Relaxed structures from a DFT study of interstitial Zn at the Ga core of the 30° Shockley partial in GaAs (F-43m)

They can include metastable forms and reference structures, such as a clean host or a free molecule. Learned potentials proposed many of the starting structures, and made any amorphous part.

The defect in the dipole's cell (As288Ga288Zn), relaxed in r2SCAN:
577
Lattice="21.4436 -19.6645 0.9696 20.3312 19.6645 -0.8532 0 0 16.0337" pbc="T T T"
As 12.494 9.409 -0.359
Ga 28.722 10.222 -0.281
As 17.195 6.132 -0.182
Ga 26.458 6.932 -0.203
As 19.489 9.393 -0.161
As 26.426 9.384 -0.206
Ga 14.83 10.216 -0.231
Ga 21.805 10.206 -0.154
As 14.856 12.676 -0.201
As 21.913 2.849 -0.07
Ga 17.26 3.682 -0.116
Ga 24.219 3.667 -0.095
As 24.151 6.119 -0.15
Ga 19.516 6.94 -0.149
As 21.806 12.66 -0.118
Ga 17.189 13.485 -0.126
Ga 24.115 13.476 -0.146
As 24.139 15.931 -0.071
Ga 22.022 0.397 0.046
As 17.253 15.941 -0.036
Ga 19.583 16.777 -0.013
As 12.968 -0.457 0.144
Ga 15.212 0.414 0.055
Ga 26.855 -2.865 0.239
Ga 12.986 -2.918 0.291
As 29.295 -6.933 0.401
As 31.648 -3.578 0.389
Ga 10.729 -6.307 0.474
Ga 31.625 -6.062 0.491
As 10.757 -3.897 0.48
As 8.391 -7.009 0.601
Ga 6.1 -2.899 0.724
Ga 34.02 -2.822 0.858
As 6.142 -0.425 0.863
Ga 3.905 0.444 0.97
As 41.227 -0.424 1.109
Ga 38.937 0.412 1.178
As 4.22 2.886 1.208
As 34.238 -0.396 1.326
Ga 6.581 3.689 1.27
As 6.637 6.146 1.371
Ga 34.493 3.748 1.504
As 34.53 6.189 1.54
Ga 8.981 6.933 1.558
Ga 11.328 10.259 1.618
As 11.426 2.81 1.685
As 32.21 2.969 1.684
As 13.689 6.132 1.722
Ga 29.907 6.995 1.684
As 29.89 9.434 1.702
As 9.583 -0.622 1.767
Ga 13.742 3.676 1.799
Ga 27.687 3.668 1.848
As 27.623 6.127 1.791
Ga 16.017 6.946 1.807
As 16.001 9.401 1.787
As 22.961 9.387 1.845
Ga 18.327 10.211 1.841
Ga 25.271 10.199 1.807
As 25.263 12.651 1.839
As 30.101 -0.397 1.936
As 18.432 2.856 1.911
As 25.385 2.852 1.911
Ga 20.745 3.669 1.921
As 20.679 6.122 1.863
Ga 22.992 6.934 1.854
As 18.341 12.667 1.879
Ga 20.661 13.486 1.897
As 23.215 -0.422 2.049
Ga 25.515 0.399 2.014
As 20.712 15.942 1.982
Ga 23.027 16.774 1.962
As 16.274 -0.416 2.115
Ga 11.765 0.397 2.077
Ga 18.572 0.407 2.07
As 18.725 -16.789 2.217
Ga 21.038 -15.958 2.181
As 21.041 -3.687 2.192
Ga 16.407 -2.869 2.219
Ga 23.353 -2.873 2.193
As 21.104 -13.503 2.256
Ga 16.5 -12.669 2.317
Ga 23.425 -12.685 2.265
As 16.502 -10.219 2.339
As 23.448 -10.228 2.292
Ga 18.81 -9.406 2.295
Ga 25.773 -9.414 2.335
As 18.788 -6.954 2.277
As 25.767 -6.957 2.307
Ga 21.099 -6.139 2.26
As 14.115 -3.705 2.31
As 28.055 -3.677 2.283
Ga 30.374 -2.807 2.312
Ga 14.155 -6.159 2.356
Ga 28.093 -6.132 2.378
Ga 9.556 -3.011 2.411
As 30.449 -10.256 2.485
Ga 11.876 -9.444 2.473
As 11.861 -7 2.5
As 32.792 -6.929 2.536
Ga 7.233 -6.201 2.619
Zn 32.206 0.634 2.601
As 7.251 -3.756 2.673
Ga 7.495 0.415 2.749
Ga 35.136 -6.15 2.763
As 35.191 -3.692 2.855
Ga 37.546 -2.888 2.947
As 2.838 -0.425 2.979
Ga 0.556 0.42 3.042
As 37.791 -0.434 3.166
Ga 35.511 0.386 3.33
As 7.796 2.829 3.262
As 35.609 2.87 3.475
Ga 10.169 3.589 3.611
As 10.163 6.074 3.596
Ga 33.379 6.981 3.567
As 12.494 9.408 3.65
Ga 31.09 3.813 3.72
As 31.055 6.238 3.68
Ga 12.492 6.933 3.7
Ga 28.734 10.226 3.723
As 14.925 2.854 3.846
As 28.842 2.852 3.844
As 17.189 6.125 3.827
Ga 26.465 6.943 3.8
As 19.49 9.392 3.847
As 26.432 9.395 3.799
Ga 14.827 10.219 3.779
As 14.849 12.681 3.811
As 21.917 2.852 3.933
Ga 17.252 3.671 3.895
Ga 24.22 3.668 3.908
As 24.158 6.122 3.855
Ga 19.511 6.937 3.86
Ga 21.808 10.208 3.853
As 21.818 12.665 3.888
Ga 17.181 13.487 3.886
Ga 24.131 13.486 3.86
As 24.183 15.946 3.934
As 26.644 -0.421 4.05
Ga 22.055 0.401 4.041
Ga 28.945 0.373 3.967
As 17.238 15.943 3.98
Ga 19.566 16.774 4.001
As 19.761 -0.419 4.064
Ga 15.054 0.41 4.088
As 22.184 -16.782 4.178
Ga 17.576 -15.964 4.244
Ga 24.512 -15.951 4.188
As 17.575 -3.691 4.22
As 24.53 -3.692 4.22
Ga 19.876 -2.87 4.186
As 12.73 -0.436 4.2
As 17.638 -13.505 4.305
As 24.584 -13.497 4.272
Ga 19.948 -12.684 4.269
Ga 26.916 -12.683 4.335
As 19.964 -10.227 4.296
Ga 22.28 -9.411 4.293
As 15.326 -6.966 4.345
As 22.264 -6.957 4.273
Ga 17.629 -6.144 4.283
Ga 24.585 -6.145 4.296
Ga 12.939 -2.885 4.302
Ga 26.848 -2.866 4.25
As 13.049 -10.246 4.443
As 26.95 -10.222 4.353
Ga 15.347 -9.415 4.356
As 29.299 -6.93 4.41
As 31.658 -3.573 4.4
Ga 29.285 -9.403 4.461
Ga 10.67 -6.143 4.491
Ga 31.629 -6.056 4.502
As 10.636 -3.663 4.503
As 8.382 -6.991 4.607
Ga 6.17 -2.901 4.725
As 6.418 -0.437 4.82
Ga 34.039 -2.839 4.868
Ga 4.093 0.417 4.942
Ga 32.242 0.644 4.973
As 41.167 -0.427 5.136
Ga 38.883 0.413 5.213
As 4.249 2.874 5.206
As 34.383 -0.434 5.344
Ga 6.596 3.678 5.263
As 6.647 6.14 5.368
Ga 34.507 3.753 5.508
As 34.534 6.193 5.555
Ga 8.986 6.932 5.56
Ga 11.328 10.258 5.625
As 11.384 2.786 5.716
As 32.226 2.983 5.687
As 13.676 6.114 5.735
Ga 29.903 7.002 5.706
As 29.888 9.44 5.714
Ga 13.722 3.651 5.816
Ga 27.671 3.679 5.83
As 27.617 6.135 5.798
Ga 16.009 6.935 5.815
As 15.998 9.394 5.793
Ga 18.326 10.206 5.848
Ga 25.269 10.195 5.815
As 18.436 2.856 5.916
As 25.374 2.853 5.918
Ga 20.747 3.67 5.925
As 20.681 6.121 5.869
Ga 22.993 6.933 5.858
As 22.96 9.385 5.852
As 25.257 12.645 5.852
As 18.344 12.662 5.883
Ga 20.664 13.485 5.9
As 30.214 -0.361 5.976
Ga 18.587 0.407 6.039
Ga 25.482 0.399 6.035
As 20.72 15.941 5.98
Ga 23.035 16.78 5.956
As 16.297 -0.422 6.06
As 23.19 -0.424 6.07
As 18.719 -16.787 6.23
Ga 21.033 -15.955 6.194
As 21.037 -3.688 6.206
Ga 16.408 -2.874 6.212
Ga 23.348 -2.874 6.203
As 21.102 -13.5 6.266
Ga 16.503 -12.667 6.326
Ga 23.421 -12.677 6.275
As 23.449 -10.222 6.301
Ga 18.811 -9.405 6.306
Ga 25.775 -9.408 6.345
As 18.786 -6.953 6.291
As 25.772 -6.95 6.316
Ga 14.159 -6.163 6.349
Ga 21.097 -6.14 6.271
As 14.117 -3.71 6.288
As 28.069 -3.663 6.289
Ga 30.395 -2.789 6.325
Ga 11.624 0.385 6.274
As 16.503 -10.217 6.353
Ga 11.875 -9.446 6.445
As 11.864 -7.005 6.44
Ga 28.1 -6.123 6.385
As 30.451 -10.257 6.491
As 32.791 -6.931 6.546
Ga 7.227 -6.212 6.637
Ga 9.523 -3.009 6.628
As 7.225 -3.772 6.719
Ga 35.133 -6.149 6.782
As 35.181 -3.692 6.885
As 2.877 -0.417 6.92
Ga 7.352 0.436 6.95
Ga 37.533 -2.881 6.967
Ga 0.587 0.42 7.001
As 37.739 -0.424 7.218
As 9.516 -0.615 7.258
As 7.758 2.855 7.291
Ga 35.45 0.43 7.369
As 35.609 2.893 7.493
Ga 10.148 3.606 7.633
As 10.155 6.084 7.607
Ga 33.368 6.997 7.575
Ga 31.075 3.757 7.691
As 31.06 6.202 7.688
Ga 12.489 6.935 7.709
As 12.495 9.408 7.657
Ga 28.721 10.224 7.731
As 28.809 2.885 7.844
As 17.195 6.131 7.834
Ga 26.455 6.936 7.81
As 26.425 9.387 7.809
Ga 14.831 10.214 7.787
As 14.858 12.673 7.816
Ga 28.964 0.434 7.91
As 21.908 2.85 7.943
As 14.947 2.853 7.853
Ga 17.26 3.681 7.899
Ga 24.213 3.668 7.916
As 24.149 6.121 7.864
Ga 19.516 6.939 7.867
As 19.49 9.392 7.855
Ga 21.806 10.205 7.861
As 21.807 12.659 7.898
Ga 17.19 13.484 7.89
Ga 24.116 13.476 7.87
As 24.14 15.93 7.945
As 26.672 -0.412 8.035
As 17.257 15.94 7.978
Ga 19.587 16.776 8.004
As 19.715 -0.418 8.079
Ga 15.212 0.414 8.071
Ga 22.015 0.397 8.054
As 22.194 -16.784 8.178
Ga 24.522 -15.955 8.187
As 17.558 -3.686 8.23
As 24.535 -3.687 8.226
Ga 19.862 -2.868 8.195
As 12.968 -0.457 8.16
Ga 17.582 -15.959 8.257
As 17.639 -13.502 8.316
As 24.587 -13.5 8.272
Ga 19.949 -12.682 8.28
Ga 26.921 -12.694 8.336
As 19.967 -10.227 8.305
Ga 22.283 -9.41 8.303
As 22.269 -6.955 8.281
Ga 17.617 -6.14 8.293
Ga 24.589 -6.141 8.303
Ga 12.986 -2.918 8.307
Ga 26.853 -2.859 8.251
As 26.951 -10.231 8.359
Ga 15.336 -9.411 8.365
As 15.31 -6.959 8.356
As 29.293 -6.936 8.419
As 31.644 -3.59 8.413
As 13.026 -10.219 8.452
Ga 29.283 -9.41 8.468
Ga 10.729 -6.306 8.49
Ga 31.624 -6.07 8.512
As 10.757 -3.897 8.496
As 8.391 -7.007 8.615
Ga 6.101 -2.9 8.74
Ga 34.002 -2.813 8.881
As 6.144 -0.426 8.879
Ga 3.908 0.444 8.987
As 41.237 -0.426 9.128
Ga 38.949 0.409 9.194
As 4.221 2.886 9.225
As 34.175 -0.373 9.31
Ga 6.582 3.688 9.287
As 6.637 6.145 9.388
Ga 34.492 3.745 9.526
As 34.524 6.187 9.558
Ga 8.982 6.931 9.575
Ga 11.329 10.253 9.635
As 11.427 2.81 9.702
As 32.187 3.005 9.689
As 13.689 6.131 9.739
Ga 29.898 7.011 9.694
As 29.886 9.447 9.717
As 9.584 -0.622 9.784
Ga 13.742 3.675 9.816
As 27.616 6.138 9.808
Ga 16.018 6.944 9.824
As 16.003 9.399 9.803
Ga 25.271 10.2 9.823
As 30.036 -0.412 9.945
As 18.431 2.856 9.928
As 25.371 2.856 9.926
Ga 20.744 3.669 9.937
Ga 27.667 3.682 9.861
As 20.679 6.122 9.88
Ga 22.992 6.934 9.87
As 22.961 9.387 9.862
Ga 18.328 10.209 9.858
As 18.344 12.664 9.895
As 25.263 12.652 9.855
Ga 20.663 13.484 9.914
Ga 25.484 0.403 10.017
As 20.715 15.94 9.998
Ga 23.03 16.773 9.979
As 16.274 -0.416 10.131
As 23.192 -0.424 10.061
Ga 11.766 0.397 10.094
Ga 18.571 0.408 10.086
As 18.734 -16.79 10.235
Ga 21.044 -15.958 10.2
As 21.036 -3.689 10.208
Ga 16.407 -2.868 10.236
Ga 23.347 -2.874 10.208
As 21.106 -13.503 10.273
Ga 16.496 -12.671 10.334
Ga 23.426 -12.684 10.282
As 23.448 -10.228 10.309
Ga 18.808 -9.407 10.311
As 18.786 -6.955 10.294
As 25.765 -6.958 10.324
Ga 21.097 -6.141 10.276
As 14.115 -3.704 10.327
As 28.047 -3.679 10.299
Ga 30.368 -2.823 10.332
Ga 32.166 0.658 10.347
As 16.5 -10.221 10.356
Ga 25.773 -9.415 10.351
Ga 14.154 -6.158 10.373
Ga 28.091 -6.135 10.395
Ga 9.556 -3.01 10.428
As 30.449 -10.258 10.502
Ga 11.874 -9.44 10.489
As 11.86 -6.997 10.517
As 32.795 -6.937 10.552
Ga 7.233 -6.2 10.634
As 7.251 -3.756 10.69
Ga 35.137 -6.152 10.778
Ga 7.496 0.415 10.767
As 35.192 -3.694 10.865
Ga 37.549 -2.892 10.96
As 2.845 -0.427 10.997
Ga 0.564 0.42 11.059
As 37.786 -0.438 11.173
Ga 35.499 0.362 11.282
As 7.796 2.828 11.28
As 35.614 2.852 11.483
Ga 10.17 3.588 11.628
As 10.163 6.073 11.613
Ga 33.376 6.985 11.583
Ga 31.071 3.853 11.69
As 31.043 6.267 11.696
Ga 12.493 6.931 11.718
As 12.495 9.405 11.667
Ga 28.732 10.231 11.74
As 28.83 2.862 11.848
As 17.19 6.124 11.845
Ga 26.461 6.946 11.82
As 26.431 9.398 11.818
Ga 14.829 10.216 11.795
As 14.851 12.678 11.824
Ga 28.865 0.379 11.932
As 14.926 2.854 11.864
Ga 17.252 3.671 11.913
Ga 24.216 3.67 11.927
As 24.156 6.124 11.873
Ga 19.512 6.937 11.877
As 19.491 9.391 11.864
Ga 21.808 10.208 11.871
As 21.818 12.665 11.906
Ga 17.183 13.483 11.901
Ga 24.131 13.485 11.878
As 21.914 2.852 11.952
As 17.241 15.938 11.992
As 24.183 15.945 11.952
Ga 19.568 16.772 12.015
As 19.757 -0.42 12.082
As 26.591 -0.426 12.057
Ga 15.055 0.41 12.106
Ga 22.048 0.401 12.06
As 22.188 -16.783 12.196
Ga 24.515 -15.952 12.206
As 17.574 -3.692 12.237
As 24.523 -3.695 12.236
Ga 19.875 -2.871 12.204
As 12.731 -0.435 12.217
Ga 17.577 -15.966 12.254
As 17.636 -13.507 12.321
As 24.584 -13.497 12.289
Ga 19.947 -12.686 12.285
As 19.963 -10.229 12.313
Ga 22.279 -9.413 12.309
As 22.262 -6.959 12.29
Ga 17.628 -6.144 12.3
Ga 24.582 -6.148 12.313
Ga 12.939 -2.884 12.32
Ga 26.839 -2.868 12.265
Ga 26.916 -12.684 12.352
As 26.95 -10.223 12.37
Ga 15.347 -9.414 12.373
As 15.325 -6.966 12.361
As 29.297 -6.933 12.426
As 31.659 -3.587 12.41
As 13.048 -10.244 12.46
Ga 29.284 -9.406 12.478
Ga 10.67 -6.141 12.509
Ga 31.63 -6.07 12.516
As 10.636 -3.661 12.521
As 8.381 -6.987 12.625
Ga 6.171 -2.902 12.743
As 6.42 -0.438 12.838
Ga 32.218 0.65 12.823
Ga 34.038 -2.842 12.873
Ga 4.095 0.417 12.961
As 41.167 -0.427 13.147
Ga 38.884 0.414 13.214
As 4.25 2.874 13.224
As 34.351 -0.425 13.314
Ga 6.597 3.678 13.281
As 6.647 6.139 13.385
Ga 34.503 3.737 13.505
As 32.206 2.984 13.646
As 34.53 6.181 13.567
Ga 8.987 6.932 13.577
Ga 11.329 10.256 13.643
As 11.384 2.786 13.733
Ga 29.895 7.012 13.724
As 29.886 9.447 13.733
Ga 13.722 3.651 13.834
Ga 27.675 3.677 13.848
As 13.677 6.114 13.753
As 27.615 6.134 13.817
Ga 16.009 6.935 13.833
As 15.998 9.394 13.81
Ga 25.269 10.195 13.835
As 30.171 -0.37 13.894
As 18.437 2.856 13.935
As 25.375 2.855 13.938
Ga 20.748 3.669 13.946
As 20.681 6.121 13.888
Ga 22.993 6.933 13.878
As 22.96 9.385 13.871
Ga 18.326 10.206 13.865
As 25.257 12.645 13.871
As 18.344 12.662 13.9
Ga 20.664 13.485 13.918
As 20.719 15.941 13.997
Ga 23.034 16.78 13.973
As 16.299 -0.422 14.079
As 23.182 -0.425 14.09
Ga 18.589 0.407 14.06
Ga 25.469 0.402 14.058
As 18.717 -16.788 14.244
Ga 21.033 -15.956 14.209
As 21.035 -3.69 14.223
Ga 16.409 -2.874 14.229
Ga 23.346 -2.875 14.222
As 21.101 -13.501 14.282
Ga 16.498 -12.672 14.34
Ga 23.42 -12.677 14.292
As 23.448 -10.222 14.317
Ga 18.809 -9.408 14.323
As 18.784 -6.955 14.308
As 25.772 -6.95 14.332
Ga 21.096 -6.142 14.289
As 14.117 -3.71 14.305
As 28.065 -3.662 14.303
Ga 30.391 -2.797 14.324
Ga 11.624 0.385 14.291
As 16.5 -10.221 14.369
Ga 25.775 -9.408 14.362
Ga 14.159 -6.162 14.367
Ga 28.101 -6.124 14.401
As 30.451 -10.257 14.508
Ga 11.875 -9.445 14.462
As 11.864 -7.003 14.457
As 32.792 -6.933 14.562
Ga 9.523 -3.009 14.646
Ga 7.227 -6.213 14.656
As 7.225 -3.773 14.737
Ga 35.134 -6.153 14.793
As 35.184 -3.695 14.89
As 2.873 -0.417 14.936
Ga 37.537 -2.891 14.977
Ga 0.583 0.421 15.016
Ga 7.352 0.436 14.968
As 37.75 -0.434 15.214
As 9.516 -0.615 15.276
As 7.758 2.855 15.308
Ga 35.468 0.409 15.369
As 35.598 2.881 15.5
As 10.154 6.085 15.624
Ga 33.376 6.997 15.589
Ga 10.148 3.606 15.65
Ga 31.087 3.769 15.716
As 31.066 6.209 15.695
Ga 12.488 6.936 15.727
Ga 28.971 0.413 15.924
As 14.947 2.852 15.87
As 28.826 2.871 15.855
As 26.674 -0.419 16.046
Ga 32.178 0.722 15.966
As 19.72 -0.417 16.1
As 22.192 -16.784 16.195
Ga 24.521 -15.955 16.204
As 17.559 -3.686 16.248
As 24.535 -3.689 16.243
Ga 19.863 -2.868 16.214
Ga 17.574 -15.964 16.269
As 17.636 -13.506 16.331
As 24.587 -13.499 16.289
Ga 19.947 -12.685 16.296
As 19.966 -10.229 16.322
Ga 22.282 -9.411 16.319
As 22.268 -6.957 16.298
Ga 17.618 -6.14 16.31
Ga 24.588 -6.143 16.321
Ga 26.921 -12.693 16.353
As 26.951 -10.229 16.376
Ga 15.338 -9.411 16.382
As 15.311 -6.959 16.373
As 13.029 -10.219 16.468
Ga 29.284 -9.408 16.485
